Relaxed structures: In0.375Ga0.625As/AlAs on AlAs(001)

Each layer is strained to the substrate's lattice, and an alloy is one quasirandom cell.

Bulk In0.375Ga0.625As, strained in its (001) plane (In0.375Ga0.625As), relaxed in r2SCAN+rVV10:
{"group": "Pm", "cell": {"a": 8.012, "b": 8.012, "c": 11.926, "beta": 90.0}, "sites": [["As", "1a", 0.2502, 0, 0.9416], ["As", "1a", 0.2628, 0, 0.4485], ["As", "1a", 0.7367, 0, 0.4317], ["As", "1a", 0.7497, 0, 0.9379], ["As", "1b", 0.2488, 0.5, 0.4381], ["As", "1b", 0.2634, 0.5, 0.9324], ["As", "1b", 0.7379, 0.5, 0.9288], ["As", "1b", 0.7493, 0.5, 0.4212], ["As", "2c", 0.5027, 0.2375, 0.6947], ["As", "2c", 0.5104, 0.25, 0.1756], ["As", "2c", 0.9888, 0.2368, 0.1853], ["As", "2c", 0.9988, 0.2501, 0.7047], ["Ga", "1a", 0.5037, 0, 0.0581], ["Ga", "1a", 0.5057, 0, 0.5672], ["Ga", "1a", 0.9959, 0, 0.0588], ["Ga", "1b", 0.5046, 0.5, 0.0573], ["Ga", "2c", 0.2551, 0.2457, 0.8172], ["Ga", "2c", 0.7447, 0.2454, 0.3068], ["Ga", "2c", 0.7462, 0.2457, 0.8171], ["In", "1a", 0.9939, 0, 0.5673], ["In", "1b", 0.5058, 0.5, 0.5663], ["In", "1b", 0.9927, 0.5, 0.5669], ["In", "1b", 0.9972, 0.5, 0.0584], ["In", "2c", 0.2542, 0.2448, 0.3084]]}

A superlattice of the two layers (24 Al, 48 As, 15 Ga and 9 In atoms), relaxed in r2SCAN:
96
Lattice="8.0115 0 0 0 8.0115 0 0 0 34.8834" pbc="T T T"
Ga 4.006 4.042 0.698
Ga 0 4.052 0.698
Ga 4.006 7.967 0.714
In 0 7.982 0.761
As 2.006 4.093 2.111
As 6.006 4.093 2.111
As 2.122 7.915 2.243
As 5.889 7.915 2.243
In 2.048 2.04 3.7
In 5.964 2.04 3.7
Ga 2.043 5.961 3.687
Ga 5.969 5.961 3.687
As 0 5.998 5.05
As 0 1.99 5.246
As 4.006 5.899 5.181
As 4.006 2.108 5.375
In 0 4.047 6.781
Ga 4.006 4.051 6.795
In 0 7.949 6.789
In 4.006 7.964 6.792
As 2.104 4.028 8.315
As 5.907 4.028 8.315
As 2.004 8.004 8.435
As 6.008 8.004 8.435
Ga 2.04 2.047 9.778
Ga 5.972 2.047 9.778
Ga 2.04 5.979 9.778
Ga 5.972 5.979 9.778
As 0 2.125 11.147
As 0 5.907 11.106
As 4.006 6.006 11.229
As 4.006 2.008 11.271
In 0 7.997 12.625
Ga 0 4.048 12.653
Ga 4.006 4.037 12.672
Ga 4.006 7.981 12.671
As 1.999 4.094 14.077
As 6.013 4.094 14.077
As 2.085 7.926 14.155
As 5.926 7.926 14.155
In 2.019 2.025 15.642
In 5.993 2.025 15.642
Ga 2.017 5.99 15.624
Ga 5.994 5.99 15.624
As 0 6.004 17.053
As 4.006 5.986 17.084
As 0 2.003 17.251
As 4.006 2.015 17.285
Al 0 4.046 18.558
Al 4.006 4.047 18.594
Al 0 7.966 18.553
Al 4.006 7.964 18.561
As 1.994 4.032 19.99
As 6.018 4.032 19.99
As 2 7.979 19.977
As 6.011 7.979 19.977
Al 2 1.998 21.372
Al 6.011 1.998 21.372
Al 1.999 6.009 21.426
Al 6.012 6.009 21.426
As 0 1.999 22.798
As 4.006 2 22.794
As 0 6.009 22.837
As 4.006 6.007 22.831
Al 0 0.006 24.231
Al 4.006 0.006 24.23
Al 0 3.996 24.231
Al 4.006 3.996 24.23
As 2.002 0.002 25.645
As 6.01 0.002 25.645
As 2.003 4.001 25.648
As 6.009 4.001 25.648
Al 2 1.999 27.061
Al 6.011 1.999 27.061
Al 2 6.01 27.062
Al 6.011 6.01 27.062
As 0 2 28.479
As 4.006 1.993 28.466
As 0 6.009 28.488
As 4.006 6.017 28.475
Al 0 0.006 29.904
Al 4.006 0.006 29.901
Al 0 3.998 29.899
Al 4.006 3.998 29.865
As 2.004 0.013 31.324
As 6.007 0.013 31.324
As 2.022 3.991 31.292
As 5.99 3.991 31.292
Al 2.017 5.995 32.696
Al 5.994 5.995 32.696
Al 2.019 2.017 32.751
Al 5.993 2.017 32.751
As 0 2.087 34.133
As 0 5.936 34.053
As 4.006 6.009 34.122
As 4.006 1.996 34.205
